Relaxed point defects in Sr3Ga2N4 (C2/c)

Each is one defect in a periodic cell, named by the atoms that it adds and removes. Nearby atoms may have rearranged, and its site needn't be the most stable one. Unless it was free, the lattice is the bulk crystal's, which may come from another functional.

One interstitial N atom (Ga16N33Sr24, charge +3), loosely relaxed in r2SCAN:
73
Lattice="0.2062 -8.7115 -5.7561 0.2062 8.7115 -5.7561 11.239 0 -0.0968" pbc="T T T"
N 2.284 -0.634 -10.98
N 10.272 -1.614 -10.086
Sr 0.403 0.807 -10.031
Ga 8.209 3.418 -9.235
Ga 2.679 -1.027 -9.064
Sr 4.525 1.177 -9.014
N 10.126 2.842 -8.816
N 4.588 -1.558 -8.726
N 7.345 1.582 -8.643
Sr 10.384 -3.456 -8.388
N 1.755 -2.725 -8.404
Sr 7.272 -1.161 -8.301
Sr 1.627 3.178 -8.257
N 7.792 -3.646 -8.182
Ga 3.613 -3.302 -8.116
N 2.134 0.652 -8.118
Ga 9.138 1.408 -7.995
Sr 5.853 -5.179 -7.267
Sr 5.781 3.402 -7.276
Sr 0.378 -0.866 -7.127
N 9.646 0.607 -6.398
Ga 7.895 5.336 -6.411
N 4.034 4.998 -6.271
N 9.985 5.975 -6.296
Ga 2.554 -7.677 -6.2
N 3.97 -3.733 -6.246
Ga 8.11 -3.296 -6.249
Ga 2.551 1.063 -6.213
Sr 4.491 7.538 -6.188
Sr 4.474 -1.156 -6.084
Sr 10.085 -5.598 -5.977
N 4.434 -7.099 -5.899
N 10.035 -2.732 -5.91
N 4.45 1.593 -5.872
Sr 10.192 3.317 -5.856
N 7.163 7.122 -5.836
Ga 8.916 7.802 -5.81
N 7.211 -1.549 -5.682
N 1.56 -5.988 -5.592
N 1.619 2.779 -5.597
Sr 7.026 -7.41 -5.538
Sr 7.131 1.243 -5.432
N 7.656 3.758 -5.352
Ga 3.476 -5.397 -5.281
N 7.626 -4.967 -5.342
Sr 1.6 -3.171 -5.34
Ga 9.11 -1.021 -5.335
N 2.033 -0.617 -5.253
Ga 3.53 3.323 -5.283
Sr 1.718 5.55 -5.293
N 10.362 6.017 -5.008
Sr 5.676 -3.469 -4.372
Sr 0.2 0.891 -4.275
Sr 5.726 5.298 -4.328
N 9.494 -0.579 -3.457
N 3.838 -4.991 -3.386
Ga 2.464 -1.014 -3.363
Ga 8.022 3.411 -3.42
N 3.885 3.76 -3.393
Sr 10.023 -3.107 -3.246
Sr 4.384 1.224 -3.211
N 9.931 2.782 -3.099
N 4.332 -1.586 -3.049
Sr 6.999 -1.153 -2.815
N 7.09 1.661 -2.849
N 1.491 -2.721 -2.72
N 7.492 -3.681 -2.512
Ga 8.98 1.1 -2.528
Sr 1.538 3.137 -2.498
Ga 3.375 -3.319 -2.405
N 1.973 0.643 -2.361
Sr 0.175 -0.821 -1.436
N 9.36 0.732 -0.606

One interstitial N atom (Ga16N33Sr24, charge -1), loosely relaxed in r2SCAN:
73
Lattice="0.2062 -8.7115 -5.7561 0.2062 8.7115 -5.7561 11.239 0 -0.0968" pbc="T T T"
N 2.33 -0.617 -10.994
Sr 11.598 0.815 -10.153
Ga 8.195 3.309 -9.198
Ga 2.657 -1.017 -9.087
N 9.67 -0.56 -9.071
Sr 4.566 1.203 -9.032
N 10.118 2.774 -8.853
Sr 10.249 -3.141 -8.785
N 4.57 -1.559 -8.751
N 7.28 1.579 -8.587
N 1.742 -2.73 -8.446
Sr 7.271 -1.154 -8.291
Sr 1.609 3.199 -8.297
N 7.593 4.95 -8.299
N 7.753 -3.696 -8.191
Ga 3.636 -3.297 -8.163
Ga 9.205 1.1 -8.168
N 2.157 0.672 -8.124
Sr 5.844 3.426 -7.25
Sr 5.881 -5.231 -7.245
Sr 0.262 -0.796 -7.145
N 10.067 5.644 -6.69
Ga 8.127 5.332 -6.463
N 3.983 -3.713 -6.267
Ga 8.149 -3.312 -6.287
N 9.599 0.7 -6.27
N 4.024 4.998 -6.277
Ga 2.529 -7.683 -6.238
Ga 2.542 1.068 -6.214
Sr 10.108 -5.588 -6.091
Sr 4.471 -1.156 -6.097
Sr 4.49 7.503 -6.132
N 10.045 -2.706 -5.996
Sr 10.171 3.22 -6.035
N 4.44 -7.099 -5.919
N 4.447 1.589 -5.856
N 7.216 -1.574 -5.676
N 7.303 7.073 -5.742
N 1.591 -5.944 -5.637
N 1.628 2.783 -5.609
Sr 7.156 -7.517 -5.507
N 7.666 -4.996 -5.353
Sr 1.559 -3.127 -5.442
Sr 7.186 1.236 -5.433
Sr 1.54 5.557 -5.375
N 10.38 6.229 -5.369
Ga 3.489 -5.38 -5.296
Ga 9.119 -0.997 -5.34
Ga 3.527 3.348 -5.28
N 7.699 3.74 -5.335
N 2.046 -0.604 -5.25
Ga 9.099 7.703 -5.168
Sr 5.744 -3.446 -4.387
Sr 5.84 5.28 -4.37
Sr 0.156 0.894 -4.244
N 9.496 -0.599 -3.452
N 3.874 -4.996 -3.396
Ga 8.073 3.361 -3.41
N 3.909 3.751 -3.389
Sr 9.966 -3.231 -3.324
Ga 2.424 -1.026 -3.348
Sr 4.373 1.198 -3.211
N 4.342 -1.562 -3.021
N 9.959 2.794 -3.012
N 1.535 -2.761 -2.812
N 7.119 1.622 -2.807
Sr 7.111 -1.209 -2.622
Sr 1.477 3.176 -2.536
Ga 3.408 -3.32 -2.427
N 1.936 0.641 -2.371
Ga 9.013 1.046 -2.435
Sr 11.223 -0.982 -1.476
N 9.377 0.633 -0.53

One interstitial N atom (Ga16N33Sr24, charge -3), loosely relaxed in r2SCAN:
73
Lattice="0.2062 -8.7115 -5.7561 0.2062 8.7115 -5.7561 11.239 0 -0.0968" pbc="T T T"
N 2.167 -0.669 -11.001
Sr 11.466 0.973 -10.207
Ga 8.312 3.235 -9.304
N 9.666 -0.518 -9.177
Ga 2.645 -0.977 -9.09
Sr 4.595 1.184 -8.988
Sr 10.548 -2.77 -8.767
N 4.622 -1.502 -8.775
N 10.177 2.737 -8.786
N 7.29 1.586 -8.68
N 1.883 -2.653 -8.377
Sr 1.658 3.181 -8.382
N 7.978 -3.613 -8.283
N 7.787 4.853 -8.306
Ga 3.782 -3.269 -8.196
Sr 7.279 -1.137 -8.244
N 2.171 0.697 -8.151
Ga 9.155 1.085 -8.165
Sr 6.219 -5.417 -7.536
Sr 6.005 3.36 -7.244
Sr 0.266 -0.588 -7.005
Sr 10.043 -5.718 -6.743
Ga 8.263 -3.352 -6.364
N 4.067 5.026 -6.362
Ga 8.195 5.406 -6.427
N 4.087 -3.796 -6.349
N 9.49 0.674 -6.25
Sr 4.422 7.563 -6.259
Ga 2.404 -7.704 -6.242
Ga 2.563 1.096 -6.216
Sr 10.251 3.342 -6.203
N 10.112 -2.67 -6
Sr 4.499 -1.156 -6.02
N 10.039 6.003 -6.02
N 4.311 -7.176 -5.873
N 4.494 1.577 -5.879
N 1.723 2.822 -5.753
N 7.222 7.058 -5.76
N 1.546 -5.917 -5.732
N 7.172 -1.729 -5.712
Sr 1.562 -3.193 -5.592
Sr 7.01 -7.734 -5.528
N 7.776 -5.082 -5.472
Ga 3.495 -5.442 -5.392
Ga 3.614 3.373 -5.374
N 7.711 3.798 -5.405
Ga 9.02 -1.055 -5.319
N 2.009 -0.569 -5.272
Sr 1.466 5.464 -5.258
Ga 9.084 7.634 -5.303
Sr 7.282 1.338 -4.983
Sr 5.802 -3.734 -4.565
Sr 5.905 5.339 -4.431
Sr 10.963 1.127 -4.135
Ga 8.702 3.789 -3.715
N 10.731 3.786 -3.747
N 3.874 -5.036 -3.462
N 4.031 3.781 -3.481
Sr 9.998 -3.259 -3.448
Ga 2.259 -1.066 -3.419
N 9.294 -0.854 -3.401
N 4.171 -1.665 -3.183
Sr 4.22 1.09 -3.206
N 8.844 2.07 -3.139
N 1.43 -2.843 -2.863
Sr 6.713 -1.548 -2.804
Sr 1.63 3.265 -2.659
Ga 3.391 -3.361 -2.514
N 1.798 0.592 -2.376
Ga 8.433 0.556 -2.257
N 6.458 0.771 -2.317
Sr 11.177 -0.994 -1.544
N 9.356 0.548 -0.536

One interstitial N atom (Ga16N33Sr24, charge +2, atomic moments summing to 0.7 μB), loosely relaxed in r2SCAN:
73
Lattice="0.2062 -8.7115 -5.7561 0.2062 8.7115 -5.7561 11.239 0 -0.0968" pbc="T T T"
Ga 9.179 -0.785 -10.985
N 2.321 -0.609 -11.029
Sr 0.42 0.886 -10.051
N 9.686 -0.61 -9.156
Ga 8.255 3.327 -9.172
Ga 2.653 -1.008 -9.108
Sr 4.552 1.182 -9.038
Sr 10.206 -3.134 -8.774
N 4.552 -1.57 -8.776
N 10.149 2.769 -8.826
N 7.31 1.6 -8.607
N 1.705 -2.724 -8.499
Sr 7.245 -1.161 -8.296
Sr 1.653 3.201 -8.289
N 7.766 -3.688 -8.187
Ga 3.6 -3.287 -8.166
Ga 9.199 1.055 -8.24
N 7.75 5.006 -8.23
N 2.163 0.665 -8.142
Sr 5.852 -5.178 -7.272
Sr 5.812 3.397 -7.292
Sr 0.302 -0.817 -7.165
Ga 7.941 5.325 -6.376
N 3.987 -3.692 -6.277
Ga 8.139 -3.313 -6.274
N 9.59 0.623 -6.331
N 4.05 5.001 -6.287
N 10.189 5.523 -6.256
Ga 2.573 -7.641 -6.247
Ga 2.564 1.058 -6.245
Sr 4.515 7.542 -6.156
Sr 10.12 -5.559 -6.126
Sr 4.489 -1.16 -6.102
Sr 10.12 3.01 -6.147
N 10.062 -2.751 -5.995
N 4.46 -7.083 -5.922
N 4.463 1.598 -5.886
N 7.23 -1.577 -5.663
N 7.324 7.068 -5.744
N 1.607 -5.938 -5.647
N 1.628 2.774 -5.64
N 10.472 6.487 -5.571
Sr 7.065 -7.375 -5.529
Sr 7.153 1.207 -5.478
Sr 1.58 -3.144 -5.439
Ga 9.126 -1.016 -5.358
Sr 1.717 5.541 -5.386
Ga 3.499 -5.36 -5.305
N 7.678 -4.965 -5.312
N 2.064 -0.616 -5.272
Ga 3.537 3.317 -5.299
N 7.719 3.747 -5.326
Sr 5.758 -3.454 -4.368
Sr 0.214 0.897 -4.292
Sr 5.754 5.27 -4.33
N 3.872 -4.974 -3.407
Sr 10.023 -3.172 -3.397
Ga 2.478 -1.014 -3.386
N 9.545 -0.639 -3.435
Ga 8.068 3.357 -3.396
N 3.88 3.758 -3.407
Sr 4.396 1.217 -3.227
N 9.959 2.787 -3.064
N 4.355 -1.573 -3.031
N 1.505 -2.723 -2.753
N 7.131 1.622 -2.831
Sr 7.097 -1.165 -2.674
Sr 1.465 3.199 -2.551
Ga 9.018 1.054 -2.484
Ga 3.41 -3.303 -2.425
N 1.988 0.674 -2.401
Sr 0.176 -0.76 -1.49
N 9.387 0.671 -0.56

One interstitial N atom (Ga16N33Sr24, charge -2, atomic moments summing to 0.8 μB), loosely relaxed in r2SCAN:
73
Lattice="0.2062 -8.7115 -5.7561 0.2062 8.7115 -5.7561 11.239 0 -0.0968" pbc="T T T"
N 2.19 -0.657 -11.011
Sr 11.483 0.989 -10.205
Ga 8.301 3.247 -9.281
N 9.666 -0.522 -9.192
Ga 2.636 -0.978 -9.102
Sr 4.6 1.178 -9.003
Sr 10.536 -2.784 -8.899
N 4.598 -1.512 -8.776
N 10.171 2.748 -8.756
N 7.293 1.591 -8.663
N 1.845 -2.683 -8.445
N 7.884 -3.626 -8.258
Sr 7.276 -1.125 -8.255
Sr 1.646 3.18 -8.339
N 7.785 4.877 -8.292
Ga 3.743 -3.267 -8.199
Ga 9.168 1.082 -8.171
N 2.162 0.691 -8.149
Sr 6.069 -5.368 -7.452
Sr 5.98 3.378 -7.248
Sr 0.26 -0.645 -7.052
Sr 10.067 -5.673 -6.717
Ga 8.191 5.414 -6.416
Ga 2.423 -7.7 -6.252
N 4.057 -3.776 -6.339
Ga 8.237 -3.352 -6.347
N 9.514 0.647 -6.268
N 4.037 5.017 -6.348
Ga 2.541 1.077 -6.212
Sr 4.434 7.57 -6.238
Sr 10.201 3.288 -6.128
N 10.097 -2.698 -6.021
Sr 4.497 -1.157 -6.037
N 4.337 -7.153 -5.909
N 4.474 1.573 -5.883
N 10.048 5.983 -5.942
N 7.221 7.084 -5.782
N 1.55 -5.926 -5.729
N 7.176 -1.709 -5.703
N 1.69 2.801 -5.694
Sr 1.538 -3.197 -5.576
Sr 7.057 -7.68 -5.546
N 7.761 -5.072 -5.451
Ga 3.484 -5.432 -5.378
Ga 3.603 3.344 -5.356
N 7.673 3.812 -5.402
Sr 1.572 5.49 -5.351
Ga 9.037 -1.067 -5.327
N 1.99 -0.59 -5.272
Ga 9.082 7.657 -5.318
Sr 7.277 1.312 -5.063
Sr 5.788 -3.696 -4.527
Sr 5.857 5.353 -4.433
Sr 11.096 1.023 -4.199
Ga 8.521 3.803 -3.667
N 3.869 -5.037 -3.453
N 10.584 3.661 -3.547
N 4.01 3.776 -3.472
Sr 10.008 -3.278 -3.443
Ga 2.29 -1.071 -3.412
N 9.357 -0.86 -3.407
N 8.972 2.067 -3.29
N 4.203 -1.652 -3.151
Sr 4.27 1.089 -3.217
N 1.444 -2.836 -2.836
Sr 6.765 -1.505 -2.789
Sr 1.631 3.236 -2.644
Ga 3.393 -3.36 -2.506
N 1.828 0.589 -2.384
N 6.602 0.891 -2.413
Ga 8.549 0.581 -2.302
Sr 11.201 -1.004 -1.531
N 9.389 0.566 -0.555

One interstitial Sr atom (Ga16N32Sr25, charge +2), loosely relaxed in r2SCAN:
73
Lattice="0.2062 -8.7115 -5.7561 0.2062 8.7115 -5.7561 11.239 0 -0.0968" pbc="T T T"
N 2.308 -0.656 -11.008
Sr 11.597 0.802 -10.172
N 9.647 -0.646 -9.233
Ga 8.213 3.304 -9.232
Ga 2.643 -1.085 -9.136
Sr 4.578 1.168 -8.994
N 10.113 2.69 -9.017
N 4.53 -1.612 -8.76
N 7.289 1.578 -8.586
Sr 9.939 -2.904 -8.503
N 1.668 -2.796 -8.522
Sr 1.684 3.126 -8.446
Sr 7.102 -1.163 -8.327
Ga 9.155 0.957 -8.325
N 7.675 -3.704 -8.171
Ga 3.597 -3.333 -8.202
N 2.166 0.622 -8.151
N 7.827 4.952 -8.198
Sr 5.86 -5.282 -7.255
Sr 0.343 -0.786 -7.158
Sr 5.888 3.431 -7.237
Sr 9.883 3.06 -6.571
N 9.578 0.627 -6.386
N 3.926 -3.761 -6.288
Ga 2.547 1.072 -6.262
N 4.072 5.009 -6.326
Ga 8.16 5.379 -6.285
Ga 2.597 -7.764 -6.156
Ga 8.063 -3.33 -6.245
Sr 4.657 7.548 -6.17
Sr 10.071 -5.581 -6.061
Sr 4.433 -1.209 -6.087
N 9.996 -2.758 -5.956
Sr 1.808 5.8 -5.994
N 4.461 -7.134 -5.898
N 4.409 1.624 -5.892
N 10.086 5.915 -5.949
N 7.191 -1.585 -5.673
N 1.553 2.82 -5.702
N 7.227 7.101 -5.736
Sr 7.173 -7.543 -5.491
N 1.636 -6.028 -5.48
Sr 1.552 -3.138 -5.422
Ga 9.103 -1.012 -5.382
Sr 7.142 1.185 -5.443
Ga 3.535 -5.41 -5.257
N 7.612 -5.004 -5.344
Ga 3.479 3.366 -5.299
N 7.675 3.708 -5.329
Ga 9.111 7.631 -5.348
N 2.035 -0.594 -5.249
Sr 5.774 -3.469 -4.368
Sr 5.773 5.22 -4.37
Sr 0.154 0.925 -4.319
Sr 0.164 4.337 -4.316
N 9.514 -0.593 -3.487
N 3.939 -5.006 -3.394
Ga 2.443 -1.015 -3.354
Ga 8.063 3.365 -3.437
N 3.872 3.713 -3.411
Sr 9.996 -3.134 -3.316
Sr 4.397 1.188 -3.284
N 4.359 -1.58 -3.068
N 9.992 2.827 -3.032
N 1.552 -2.763 -2.781
N 7.134 1.621 -2.836
Sr 7.121 -1.213 -2.654
Ga 3.488 -3.328 -2.502
Ga 8.997 1.074 -2.474
N 1.965 0.618 -2.34
Sr 1.673 3.047 -2.171
Sr 11.198 -0.79 -1.571
N 9.379 0.623 -0.584

One interstitial Ga atom (Ga17N32Sr24, charge +3), relaxed in r2SCAN:
73
Lattice="0.2062 -8.7115 -5.7561 0.2062 8.7115 -5.7561 11.239 0 -0.0968" pbc="T T T"
N 1.921 -0.694 -10.945
Ga 11.583 -1.639 -10.171
Sr 11.581 1.223 -10.167
N 10.006 -0.699 -9.296
Ga 8.279 3.308 -9.153
Ga 2.667 -0.946 -9.096
Sr 4.64 1.223 -8.954
N 1.488 -2.64 -8.753
N 4.489 -1.587 -8.827
N 10.165 2.793 -8.768
Sr 10.037 -3.386 -8.719
N 7.404 1.514 -8.619
Sr 7.289 -1.179 -8.363
Ga 3.596 -3.306 -8.254
Sr 1.73 3.156 -8.268
N 7.651 -3.757 -8.16
Ga 9.293 1.047 -8.198
N 2.176 0.671 -8.146
N 7.854 5.004 -8.135
Sr 5.8 -5.254 -7.247
Sr 5.932 3.459 -7.243
Sr 0.293 -0.858 -7.102
N 3.874 -3.712 -6.351
Ga 2.43 -7.665 -6.284
Ga 8.063 -3.333 -6.256
N 9.606 0.61 -6.336
N 4.08 4.952 -6.323
Sr 9.996 -5.555 -6.223
Ga 2.563 1.014 -6.227
Ga 8.136 5.409 -6.23
Sr 4.478 -1.213 -6.096
Sr 10.086 3.174 -6.103
Sr 4.446 7.532 -6.124
N 9.995 -2.787 -6.006
N 4.321 -7.2 -5.861
N 4.477 1.566 -5.913
Sr 1.698 5.327 -5.762
N 1.559 -5.919 -5.717
N 7.181 -1.596 -5.711
N 10.229 6.07 -5.738
N 7.232 7.126 -5.658
N 1.653 2.736 -5.645
Sr 7.084 -7.486 -5.525
Sr 7.15 1.151 -5.482
Sr 1.517 -3.207 -5.361
Ga 9.087 -1.051 -5.371
Ga 9.055 7.767 -5.391
Ga 3.45 -5.41 -5.331
N 7.619 -4.997 -5.278
N 2.056 -0.654 -5.255
Ga 3.584 3.267 -5.309
N 7.67 3.741 -5.311
Sr 5.758 -3.48 -4.364
Sr 11.38 0.894 -4.414
Sr 5.761 5.258 -4.362
N 3.9 -4.998 -3.451
N 9.468 -0.655 -3.477
Sr 10.006 -3.204 -3.362
Ga 2.433 -1.051 -3.358
Ga 7.938 3.27 -3.424
N 3.852 3.738 -3.42
Sr 4.369 1.148 -3.252
N 9.869 2.739 -3.084
N 4.338 -1.596 -3.018
N 7.044 1.565 -2.822
N 1.527 -2.788 -2.718
Sr 7.045 -1.211 -2.635
Sr 1.437 3.172 -2.631
Ga 3.458 -3.335 -2.468
Ga 8.957 1.016 -2.508
N 1.915 0.611 -2.391
Sr 11.226 -0.856 -1.63
N 9.345 0.669 -0.587

One interstitial Ga atom (Ga17N32Sr24, charge +1), loosely relaxed in r2SCAN:
73
Lattice="0.2062 -8.7115 -5.7561 0.2062 8.7115 -5.7561 11.239 0 -0.0968" pbc="T T T"
N 2.28 -0.641 -10.963
Sr 11.593 0.866 -10.175
N 9.673 -0.642 -9.29
Ga 8.211 3.304 -9.271
Ga 2.664 -1.008 -9.063
Sr 10.178 -3.037 -9.008
Sr 4.607 1.175 -8.974
N 10.107 2.704 -9.021
N 4.583 -1.573 -8.761
N 7.291 1.584 -8.613
N 1.769 -2.662 -8.385
Sr 7.222 -1.209 -8.382
Ga 9.169 0.959 -8.349
Sr 1.662 3.15 -8.329
N 7.8 -3.747 -8.239
Ga 3.636 -3.283 -8.184
N 7.778 4.938 -8.218
N 2.163 0.663 -8.109
Sr 5.891 -5.259 -7.264
Sr 0.28 -0.862 -7.201
Sr 5.859 3.452 -7.236
Sr 9.775 3.141 -6.585
N 9.555 0.615 -6.41
N 3.972 -3.775 -6.279
Ga 8.139 -3.341 -6.332
N 3.945 4.963 -6.261
Ga 8.11 5.428 -6.311
Sr 10.081 -5.564 -6.171
Ga 2.547 0.979 -6.213
Ga 2.577 -7.751 -6.143
Sr 4.487 -1.23 -6.104
N 9.979 6.046 -6.111
Sr 4.523 7.5 -6.121
N 10.039 -2.765 -6.004
N 4.455 -7.126 -5.886
N 4.397 1.605 -5.86
N 7.184 -1.618 -5.738
N 7.164 7.138 -5.739
Sr 7.143 -7.536 -5.525
N 1.641 -6.009 -5.472
Sr 7.136 1.157 -5.496
N 1.515 2.642 -5.545
Sr 1.567 5.677 -5.484
N 7.633 -4.999 -5.382
Sr 1.559 -3.153 -5.426
Ga 9.078 -1.053 -5.422
N 7.626 3.723 -5.355
Ga 9.085 7.701 -5.436
Ga 3.471 3.327 -5.255
Ga 3.538 -5.408 -5.229
N 2.085 -0.682 -5.24
Sr 5.77 -3.483 -4.37
Sr 11.389 0.666 -4.419
Ga 11.388 3.541 -4.413
Sr 5.767 5.238 -4.37
N 9.454 -0.685 -3.503
Ga 8.066 3.328 -3.49
N 3.908 -5.001 -3.362
N 3.911 3.723 -3.389
Sr 9.984 -3.154 -3.318
Ga 2.464 -1.051 -3.323
Sr 4.407 1.155 -3.246
N 10.019 2.645 -3.198
N 4.357 -1.618 -3.006
N 7.144 1.603 -2.879
N 1.501 -2.767 -2.745
Sr 7.054 -1.232 -2.64
Ga 8.993 0.977 -2.529
Ga 3.399 -3.343 -2.413
N 1.987 0.616 -2.33
Sr 1.774 3.135 -2.156
Sr 11.267 -0.866 -1.542
N 9.382 0.658 -0.633

One interstitial Ga atom (Ga17N32Sr24, charge +2, atomic moments summing to 0.8 μB), loosely relaxed in r2SCAN:
73
Lattice="0.2062 -8.7115 -5.7561 0.2062 8.7115 -5.7561 11.239 0 -0.0968" pbc="T T T"
N 2.164 -0.669 -11.026
Ga 11.596 -1.622 -10.171
Sr 11.579 1.163 -10.168
N 9.762 -0.662 -9.213
Ga 8.258 3.321 -9.158
Ga 2.69 -0.964 -9.118
Sr 4.632 1.222 -8.974
N 4.519 -1.588 -8.799
N 10.145 2.784 -8.785
Sr 10.03 -3.367 -8.725
N 1.6 -2.701 -8.691
N 7.343 1.564 -8.595
Sr 7.252 -1.185 -8.359
Sr 1.714 3.15 -8.293
N 7.659 -3.758 -8.164
Ga 3.587 -3.318 -8.234
N 2.173 0.661 -8.156
Ga 9.228 1.041 -8.198
N 7.814 5.004 -8.16
Sr 5.808 -5.258 -7.243
Sr 5.921 3.455 -7.243
Sr 0.27 -0.842 -7.135
Ga 2.494 -7.671 -6.285
N 3.913 -3.712 -6.325
Ga 8.072 -3.328 -6.258
N 9.595 0.632 -6.317
N 4.068 4.952 -6.318
Ga 8.138 5.396 -6.251
Sr 10.013 -5.557 -6.199
Ga 2.553 1.014 -6.239
Sr 4.475 -1.212 -6.102
Sr 10.079 3.168 -6.117
Sr 4.478 7.527 -6.127
N 10.003 -2.782 -5.998
N 4.381 -7.151 -5.886
N 4.462 1.558 -5.904
Sr 1.698 5.337 -5.77
N 10.134 6.014 -5.796
N 1.576 -5.933 -5.7
N 7.189 -1.594 -5.696
N 1.643 2.742 -5.653
N 7.211 7.123 -5.686
Sr 7.099 -7.489 -5.506
Sr 7.142 1.158 -5.491
Sr 1.519 -3.194 -5.394
Ga 9.094 -1.04 -5.36
Ga 9.043 7.747 -5.366
Ga 3.466 -5.396 -5.329
N 7.629 -4.996 -5.293
N 2.039 -0.655 -5.269
Ga 3.576 3.264 -5.302
N 7.653 3.725 -5.315
Sr 5.758 -3.484 -4.364
Sr 11.379 0.895 -4.414
Sr 5.758 5.253 -4.363
N 9.483 -0.657 -3.46
N 3.888 -4.998 -3.438
Ga 2.426 -1.042 -3.368
Ga 7.945 3.267 -3.429
N 3.867 3.721 -3.415
Sr 10.003 -3.194 -3.332
Sr 4.378 1.156 -3.236
N 9.877 2.748 -3.075
N 4.33 -1.595 -3.033
N 7.061 1.557 -2.826
N 1.517 -2.786 -2.729
Sr 7.046 -1.209 -2.629
Sr 1.436 3.169 -2.619
Ga 3.448 -3.33 -2.467
Ga 8.971 1.015 -2.492
N 1.925 0.632 -2.411
Sr 11.25 -0.842 -1.598
N 9.352 0.66 -0.575

N in place of one Sr atom (Ga16N33Sr23, charge +1), loosely relaxed in r2SCAN:
72
Lattice="0.2062 -8.7115 -5.7561 0.2062 8.7115 -5.7561 11.239 0 -0.0968" pbc="T T T"
N 2.23 -0.501 -10.998
Sr 0.56 1.326 -9.861
Ga 2.707 -1.427 -9.483
N 9.775 -0.636 -9.256
Ga 8.191 3.335 -9.26
Sr 10.238 -3.188 -9.208
Sr 4.463 1.185 -9.075
N 9.997 2.752 -8.95
N 4.477 -1.585 -8.754
N 1.716 -2.866 -8.708
N 7.244 1.555 -8.629
Sr 7.319 -1.146 -8.385
Ga 9.202 1.019 -8.352
N 7.808 -3.695 -8.251
N 7.758 4.99 -8.228
Ga 3.603 -3.402 -8.15
N 1.674 1.671 -7.497
Sr 5.945 -5.217 -7.255
Sr 0.259 -0.943 -7.253
Sr 5.903 3.438 -7.304
N 1.32 2.725 -6.829
Ga 2.57 -7.629 -6.354
N 9.616 0.615 -6.41
Sr 9.976 3.137 -6.385
N 4 -3.718 -6.292
Ga 8.173 -3.309 -6.338
N 3.983 4.952 -6.309
Ga 8.142 5.423 -6.338
Sr 4.494 7.463 -6.294
Sr 10.053 -5.553 -6.247
Sr 4.575 -1.286 -6.093
N 10.049 5.974 -6.055
N 4.462 -7.14 -5.961
N 10.094 -2.751 -5.98
Ga 2.691 0.943 -5.915
Sr 1.434 5.362 -5.915
N 1.643 -5.931 -5.84
N 4.469 1.595 -5.811
N 7.236 -1.586 -5.744
N 7.224 7.141 -5.728
Sr 7.14 -7.541 -5.517
Sr 7.178 1.171 -5.506
N 1.648 2.741 -5.482
Ga 3.521 -5.396 -5.361
N 7.632 -4.965 -5.388
Ga 9.128 -1.052 -5.388
N 7.643 3.739 -5.365
Ga 9.16 7.738 -5.387
Sr 1.543 -3.277 -5.3
N 2.066 -0.715 -5.317
Ga 3.7 3.383 -5.24
Sr 11.29 0.823 -4.445
Sr 5.837 5.322 -4.367
Sr 5.778 -3.47 -4.346
N 3.95 -5.041 -3.486
N 9.503 -0.642 -3.483
Ga 8.063 3.335 -3.476
Ga 2.491 -1.055 -3.36
N 3.943 3.698 -3.382
Sr 10.068 -3.234 -3.269
N 9.952 2.74 -3.154
N 4.373 -1.612 -3.088
Sr 4.479 1.179 -3.119
N 7.118 1.605 -2.862
N 1.518 -2.666 -2.718
Sr 7.115 -1.209 -2.66
Sr 1.395 3.162 -2.661
Ga 3.281 -3.532 -2.496
N 1.979 0.637 -2.473
Ga 8.99 1.039 -2.504
Sr 11.276 -0.757 -1.499
N 9.387 0.683 -0.6

N in place of one Sr atom (Ga16N33Sr23, charge -1, atomic moments summing to 1.3 μB), loosely relaxed in r2SCAN:
72
Lattice="0.2062 -8.7115 -5.7561 0.2062 8.7115 -5.7561 11.239 0 -0.0968" pbc="T T T"
Ga 2.671 -1.072 -9.192
N 9.604 -0.662 -9.193
Ga 8.206 3.393 -9.125
Sr 10.208 -3.185 -8.961
Sr 4.587 1.148 -8.957
N 4.575 -1.674 -8.76
N 10.08 2.851 -8.808
N 1.688 -2.787 -8.561
N 7.295 1.612 -8.558
Sr 1.45 2.835 -8.574
Sr 7.269 -1.219 -8.329
Ga 9.238 1.061 -8.324
N 7.756 -3.739 -8.187
Ga 3.571 -3.358 -8.208
N 7.72 5.047 -8.167
N 2.305 0.554 -8.132
Sr 11.504 -0.73 -7.536
Sr 5.889 -5.255 -7.253
Sr 5.867 3.455 -7.226
N 9.635 0.644 -6.372
Ga 2.718 -7.95 -6.276
N 3.97 -3.711 -6.281
Ga 8.182 -3.367 -6.281
N 3.984 4.921 -6.287
Ga 8.146 5.39 -6.258
Sr 4.45 -1.204 -6.162
Ga 2.56 1.014 -6.242
Sr 10.104 3.143 -6.151
Sr 4.609 7.292 -6.156
N 10.053 -2.763 -5.958
N 10.036 6.001 -5.953
N 4.356 -7.03 -5.859
N 4.459 1.58 -5.888
N 1.149 -6.73 -5.789
Sr 10.012 -5.783 -5.815
N 7.232 -1.598 -5.704
N 1.579 2.718 -5.695
Sr 1.511 5.505 -5.598
N 7.154 7.061 -5.631
N 1.474 -5.512 -5.515
Sr 1.434 -3.011 -5.506
Sr 7.195 1.159 -5.518
Sr 7.039 -7.532 -5.397
Ga 9.153 -1.045 -5.383
Ga 3.621 -5.291 -5.26
N 7.579 -4.998 -5.289
Ga 3.466 3.298 -5.313
N 7.683 3.708 -5.33
Ga 9.044 7.702 -5.289
N 2.272 7.883 -5.335
N 2.064 -0.626 -5.244
Sr 5.802 -3.349 -4.312
Sr 0.161 0.811 -4.316
Sr 5.776 5.17 -4.312
N 9.503 -0.608 -3.46
N 3.867 -5.048 -3.388
Ga 8.058 3.332 -3.429
N 3.84 3.665 -3.392
Ga 2.406 -1.077 -3.315
Sr 4.383 1.145 -3.302
Sr 10.076 -3.067 -3.13
N 9.954 2.76 -3.061
N 4.304 -1.646 -2.997
N 7.057 1.622 -2.902
N 1.455 -2.788 -2.753
Sr 7.15 -1.132 -2.514
Ga 8.963 1.073 -2.514
Sr 1.411 3.132 -2.548
Ga 3.298 -3.429 -2.432
N 1.978 0.604 -2.384
Sr 11.222 -0.543 -1.189
N 9.065 0.603 -0.633
